Relaxed structures from a DFT study of a free-standing 3.13 nm thick (100) film of RuAl (Pm-3m); 21 atomic layers, both faces Al-terminated

They can include metastable forms, forms that only their symmetry keeps from distorting, and reference structures, such as a clean host or a free molecule. Many lattices were held, and may come from another functional.

A film (11 Al and 10 Ru atoms), relaxed in PBEsol:
21
Lattice="2.983 0 0 0 2.983 0 0 0 44.8" pbc="T T F"
Al 1.492 1.492 7.726
Ru 0 0 8.965
Al 1.492 1.492 10.52
Ru 0 0 11.996
Al 1.492 1.492 13.474
Ru 0 0 14.966
Al 1.492 1.492 16.451
Ru 0 0 17.937
Al 1.492 1.492 19.429
Ru 0 0 20.914
Al 1.492 1.492 22.4
Ru 0 0 23.886
Al 1.492 1.492 25.371
Ru 0 0 26.863
Al 1.492 1.492 28.349
Ru 0 0 29.834
Al 1.492 1.492 31.326
Ru 0 0 32.804
Al 1.492 1.492 34.28
Ru 0 0 35.835
Al 1.492 1.492 37.074

A film (11 Al and 10 Ru atoms), relaxed in r2SCAN:
21
Lattice="2.983 0 0 0 2.983 0 0 0 44.8" pbc="T T F"
Al 1.492 1.492 7.699
Ru 0 0 8.926
Al 1.492 1.492 10.491
Ru 0 0 11.966
Al 1.492 1.492 13.456
Ru 0 0 14.95
Al 1.492 1.492 16.441
Ru 0 0 17.931
Al 1.492 1.492 19.423
Ru 0 0 20.911
Al 1.492 1.492 22.4
Ru 0 0 23.889
Al 1.492 1.492 25.377
Ru 0 0 26.869
Al 1.492 1.492 28.359
Ru 0 0 29.85
Al 1.492 1.492 31.344
Ru 0 0 32.834
Al 1.492 1.492 34.309
Ru 0 0 35.874
Al 1.492 1.492 37.101
